Relaxed structures from a DFT study of AlCl3 adsorbed on hydroxylated bixbyite In2O3(111), with 3.4 bridging OH per nm²

They can include metastable forms and reference structures, such as a clean host or a free molecule. Learned potentials proposed many of the starting structures, and made any amorphous part.

A slab (AlCl3H12In48O78), relaxed in r2SCAN+rVV10 with the first 49 atoms held:
142
Lattice="14.3236 0 0 -7.1618 12.4046 0 0 0 32" pbc="T T F"
H 4.276 0.312 5.001
H 11.913 3.546 5
H 5.291 8.563 5
H 0.086 6.326 5.257
H -1.729 9.163 5.256
H 1.632 9.319 5.257
O 4.125 0.157 5.938
O 12.12 3.493 5.937
O 5.232 8.755 5.94
O -0.043 6.332 6.211
O 1.694 9.202 6.211
O -1.659 9.272 6.21
O 3.449 5.996 6.622
O -3.696 6.417 6.621
O 0.241 12.394 6.621
O 8.838 3.029 6.812
O 5.363 3.233 6.812
O 7.277 6.14 6.812
O 10.528 0.131 6.859
O 2.008 3.218 6.858
O 8.942 9.053 6.859
In -1.904 5.331 7.169
In 3.492 8.091 7.17
In -1.595 11.385 7.169
In 3.666 1.933 7.328
In 7.031 1.986 7.265
In 10.812 2.209 7.328
In 9.084 5.096 7.264
In 5.364 5.319 7.264
In 7 8.26 7.328
In -0.003 8.269 7.389
In 1.7 5.216 7.525
In -3.497 8.32 7.525
In 1.79 11.269 7.525
In 0.347 2.245 7.673
In -5.394 10.978 7.673
In 5.04 11.583 7.672
O 1.87 0.644 7.817
O 12.826 1.298 7.816
O 6.782 10.46 7.818
O -0.257 4.351 8.133
O 3.517 10.007 8.134
O -3.268 10.448 8.133
O 5.279 0.783 8.196
O 11.002 4.181 8.196
O 5.197 7.437 8.195
O -1.653 7.294 8.305
O 1.667 7.327 8.305
O -0.021 10.185 8.306
O 7.317 2.253 9.322
O 5.447 4.955 9.329
O 8.722 5.215 9.327
O 10.549 1.841 9.519
O 3.476 2.339 9.513
O 7.443 8.218 9.528
O 1.953 4.895 9.689
O -3.908 8.276 9.687
O 1.958 11.638 9.695
O 0.291 2.024 9.846
O -5.561 11.139 9.841
O 5.246 11.634 9.854
In 2.055 0.871 10.165
In 5.412 1.283 10.202
In 12.531 1.345 10.166
In 10.502 4.052 10.207
In 5.571 7.068 10.207
In 6.886 10.187 10.155
In 0.002 4.146 10.313
In -3.585 10.331 10.311
In 3.556 10.322 10.322
In 7.166 4.133 10.365
In 3.824 4.204 10.445
In 8.759 1.2 10.462
In 1.798 6.933 10.453
In 8.908 6.99 10.466
In -2.05 7.393 10.461
In 0.249 10.501 10.457
O -0.274 6.261 10.791
O 1.883 9.022 10.795
O -1.619 9.528 10.767
O -1.934 3.39 10.936
O -3.27 12.385 10.945
O 5.186 9.032 10.968
O 6.874 0.071 11.122
O 10.846 5.936 11.136
O 3.778 6.437 11.174
O 5.596 3.046 11.361
O 8.89 3.326 11.375
O 7.005 6.033 11.367
O 12.639 0.934 12.296
O 1.647 0.975 12.306
O 7.203 10.495 12.289
O 3.306 4.014 12.429
O 9.144 0.831 12.455
O 0.265 3.95 12.477
O 9.022 7.486 12.472
O -3.888 10.198 12.485
O 3.571 10.576 12.546
O 0.324 10.248 12.743
O 1.549 6.995 12.798
O -1.836 7.624 12.813
In -0.315 6.036 12.978
In 2.021 9.101 12.996
In -1.783 9.691 12.959
In -1.697 3.061 13.099
In 5.399 9.478 13.086
In -3.679 12.338 13.112
In -0.003 0.01 13.206
In 7.32 0.015 13.329
In 3.474 5.955 13.307
In -3.662 6.347 13.334
In 5.231 3.138 13.438
In 7.282 6.279 13.439
In 10.831 0.172 13.483
In 1.873 2.904 13.462
In 8.968 2.947 13.452
In 8.752 9.297 13.468
O -1.992 5.063 13.771
O 5.45 5.226 13.835
O -1.797 11.618 13.775
O 7.05 2.126 13.86
O 8.957 5.049 13.88
O 3.668 1.831 14.041
O 10.897 2.276 14.02
O 3.82 8.135 14.01
O 6.878 8.3 14.007
O 5.47 11.482 14.34
O 0.014 1.942 14.392
O -5.51 11.399 14.398
O 2.085 4.781 14.624
O -4.113 8.13 14.689
O 1.908 12.018 14.683
H -0.128 1.945 15.345
H 5.434 11.238 15.279
H -5.455 11.507 15.354
H 1.882 11.59 15.545
H 2.274 4.848 15.566
H -4.166 8.029 15.644
Al 3.518 8.249 15.746
Cl 1.374 8.789 15.677
Cl 3.829 6.425 16.777
Cl 4.518 9.845 16.771

A slab (AlCl3H12In48O78), relaxed in r2SCAN+rVV10 with the first 49 atoms held:
142
Lattice="14.3236 0 0 -7.1618 12.4046 0 0 0 32" pbc="T T F"
H 4.276 0.312 5.001
H 11.913 3.546 5
H 5.291 8.563 5
H 0.086 6.326 5.257
H -1.729 9.163 5.256
H 1.632 9.319 5.257
O 4.125 0.157 5.938
O 12.12 3.493 5.937
O 5.232 8.755 5.94
O -0.043 6.332 6.211
O 1.694 9.202 6.211
O -1.659 9.272 6.21
O 3.449 5.996 6.622
O -3.696 6.417 6.621
O 0.241 12.394 6.621
O 8.838 3.029 6.812
O 5.363 3.233 6.812
O 7.277 6.14 6.812
O 10.528 0.131 6.859
O 2.008 3.218 6.858
O 8.942 9.053 6.859
In -1.904 5.331 7.169
In 3.492 8.091 7.17
In -1.595 11.385 7.169
In 3.666 1.933 7.328
In 7.031 1.986 7.265
In 10.812 2.209 7.328
In 9.084 5.096 7.264
In 5.364 5.319 7.264
In 7 8.26 7.328
In -0.003 8.269 7.389
In 1.7 5.216 7.525
In -3.497 8.32 7.525
In 1.79 11.269 7.525
In 0.347 2.245 7.673
In -5.394 10.978 7.673
In 5.04 11.583 7.672
O 1.87 0.644 7.817
O 12.826 1.298 7.816
O 6.782 10.46 7.818
O -0.257 4.351 8.133
O 3.517 10.007 8.134
O -3.268 10.448 8.133
O 5.279 0.783 8.196
O 11.002 4.181 8.196
O 5.197 7.437 8.195
O -1.653 7.294 8.305
O 1.667 7.327 8.305
O -0.021 10.185 8.306
O 7.33 2.235 9.332
O 5.463 4.938 9.322
O 8.722 5.183 9.338
O 3.477 2.356 9.514
O 7.455 8.209 9.526
O 10.545 1.829 9.552
O 1.941 4.89 9.682
O -3.905 8.271 9.689
O 1.958 11.645 9.715
O 0.304 2.036 9.835
O -5.563 11.137 9.844
O 5.253 11.652 9.846
In 2.057 0.873 10.148
In 12.561 1.363 10.117
In 5.398 1.303 10.189
In 10.496 4.032 10.209
In 5.574 7.064 10.203
In 6.888 10.187 10.162
In 0.008 4.159 10.307
In -3.576 10.325 10.319
In 3.569 10.319 10.311
In 7.164 4.115 10.371
In 3.818 4.231 10.447
In 8.758 1.179 10.525
In 1.788 6.94 10.459
In 8.907 6.974 10.466
In -2.06 7.393 10.466
In 0.264 10.479 10.479
O -0.284 6.261 10.773
O 1.892 9.034 10.805
O -1.603 9.54 10.8
O -1.923 3.395 10.929
O 5.199 9.043 10.925
O -3.275 12.389 10.919
O 6.874 0.082 11.101
O 10.83 5.91 11.128
O 3.766 6.417 11.098
O 5.593 3.042 11.375
O 8.893 3.247 11.397
O 7 6.014 11.376
O 12.735 0.971 12.245
O 1.643 0.998 12.291
O 7.173 10.494 12.313
O 3.321 4.086 12.448
O 0.281 3.97 12.481
O 9.016 7.462 12.47
O -3.912 10.183 12.472
O 3.623 10.682 12.501
O 9.082 0.74 12.641
O 1.491 7 12.809
O -1.884 7.603 12.753
O 0.367 10.272 12.818
In -0.341 6.063 12.965
In 2.092 9.095 13.014
In -1.784 9.663 13.021
In -1.651 3.095 13.087
In 5.385 9.4 13.086
In -3.736 12.355 13.075
In 0.035 0.001 13.221
In 7.138 0.068 13.256
In 11.001 0.233 13.262
In 3.508 6.06 13.307
In 10.656 6.334 13.329
In 5.2 3.2 13.445
In 8.953 2.947 13.483
In 1.895 2.957 13.471
In 7.29 6.286 13.455
In 8.758 9.281 13.468
O 3.84 8.112 13.654
O -1.895 11.642 13.694
O -1.989 5.063 13.785
O 7.014 2.173 13.897
O 8.964 5.028 13.881
O 5.472 5.251 13.885
O 3.658 1.854 14.031
O 10.924 2.255 13.962
O 6.925 8.304 14.035
O 0.028 1.956 14.39
O -5.496 11.415 14.404
O 5.459 11.544 14.384
O 2.188 4.801 14.681
O -4.149 8.072 14.672
H -0.115 1.973 15.342
H 5.444 11.468 15.344
H -5.409 11.547 15.355
O 0.476 12.161 15.405
H 2.305 4.817 15.635
H -3.871 8.171 15.587
Cl -1.048 9.177 15.691
Cl 2.35 9.767 15.723
H 7.266 0.551 15.805
Al 0.453 10.651 16.298
Cl 0.281 11.017 18.363

A slab (AlCl3H12In48O78), relaxed in r2SCAN+rVV10 with the first 49 atoms held:
142
Lattice="14.3236 0 0 -7.1618 12.4046 0 0 0 32" pbc="T T F"
H 4.276 0.312 5.001
H 11.913 3.546 5
H 5.291 8.563 5
H 0.086 6.326 5.257
H -1.729 9.163 5.256
H 1.632 9.319 5.257
O 4.125 0.157 5.938
O 12.12 3.493 5.937
O 5.232 8.755 5.94
O -0.043 6.332 6.211
O 1.694 9.202 6.211
O -1.659 9.272 6.21
O 3.449 5.996 6.622
O -3.696 6.417 6.621
O 0.241 12.394 6.621
O 8.838 3.029 6.812
O 5.363 3.233 6.812
O 7.277 6.14 6.812
O 10.528 0.131 6.859
O 2.008 3.218 6.858
O 8.942 9.053 6.859
In -1.904 5.331 7.169
In 3.492 8.091 7.17
In -1.595 11.385 7.169
In 3.666 1.933 7.328
In 7.031 1.986 7.265
In 10.812 2.209 7.328
In 9.084 5.096 7.264
In 5.364 5.319 7.264
In 7 8.26 7.328
In -0.003 8.269 7.389
In 1.7 5.216 7.525
In -3.497 8.32 7.525
In 1.79 11.269 7.525
In 0.347 2.245 7.673
In -5.394 10.978 7.673
In 5.04 11.583 7.672
O 1.87 0.644 7.817
O 12.826 1.298 7.816
O 6.782 10.46 7.818
O -0.257 4.351 8.133
O 3.517 10.007 8.134
O -3.268 10.448 8.133
O 5.279 0.783 8.196
O 11.002 4.181 8.196
O 5.197 7.437 8.195
O -1.653 7.294 8.305
O 1.667 7.327 8.305
O -0.021 10.185 8.306
O 7.341 2.2 9.345
O 5.501 4.933 9.32
O 8.718 5.184 9.336
O 10.538 1.813 9.546
O 3.489 2.365 9.5
O 7.466 8.219 9.543
O 1.937 4.891 9.675
O -3.879 8.282 9.706
O 1.935 11.639 9.706
O 0.305 2.042 9.834
O -5.566 11.148 9.833
O 5.226 11.646 9.848
In 2.057 0.886 10.144
In 12.565 1.353 10.114
In 5.408 1.312 10.186
In 10.497 4.005 10.195
In 5.597 7.073 10.204
In 6.881 10.202 10.164
In 0.004 4.173 10.338
In -3.552 10.344 10.304
In 3.534 10.31 10.34
In 7.186 4.114 10.38
In 3.826 4.247 10.413
In 0.203 10.486 10.394
In 8.769 1.166 10.544
In 1.773 6.935 10.481
In 8.924 6.987 10.492
In -2.033 7.388 10.486
O -0.292 6.253 10.81
O 3.901 0.009 10.897
O -1.923 3.368 10.917
O 1.77 9.097 10.909
O 5.183 9.054 10.929
O -1.584 9.551 10.925
O 10.803 5.897 11.06
O 3.795 6.418 11.055
O 6.863 0.017 11.152
O 5.64 3.026 11.377
O 8.908 3.235 11.414
O 7.056 6.046 11.38
O 12.701 0.932 12.246
O 1.633 1.007 12.28
O 7.158 10.5 12.311
O 3.359 4.05 12.405
O -3.996 10.26 12.38
O 0.283 3.967 12.51
O 3.559 10.637 12.536
O 9.032 0.697 12.643
O 9.102 7.466 12.562
O 1.591 6.911 12.683
O -1.933 7.524 12.724
In -3.739 12.366 13.049
In -1.646 3.033 13.075
In -0.316 6.066 13.13
In 2.117 8.957 13.095
In 5.393 9.404 13.105
In 0.027 0.01 13.223
In 10.683 6.207 13.22
In -2.053 9.537 13.203
In 7.037 0.215 13.289
In 10.96 0.188 13.285
In 3.534 6.02 13.3
In 5.185 3.229 13.437
In 8.975 2.947 13.506
In 1.911 2.969 13.474
In 7.306 6.298 13.468
In 8.767 9.338 13.469
O 0.306 9.905 13.647
O -2.069 4.954 13.694
O 3.909 8.065 13.673
O -1.894 11.579 13.675
O 5.509 5.261 13.848
O 7.01 2.244 13.912
O 8.968 5.026 13.895
O 3.688 1.834 13.995
O 10.904 2.193 13.973
O 6.975 8.322 14.046
O 0.019 1.938 14.388
O -5.503 11.454 14.398
O 5.448 11.5 14.376
O -3.717 8.72 14.568
O 2.443 4.689 14.714
H -0.133 1.961 15.339
H 1.8 5.148 15.277
H 5.418 11.402 15.334
H -5.403 11.582 15.347
O 0.632 12.096 15.278
Al 0.436 10.328 15.357
Cl 0.09 6.721 15.468
H -3.538 8.812 15.51
H 7.395 0.271 15.933
Cl 2.404 9.656 15.941
Cl -1.218 9.854 16.603
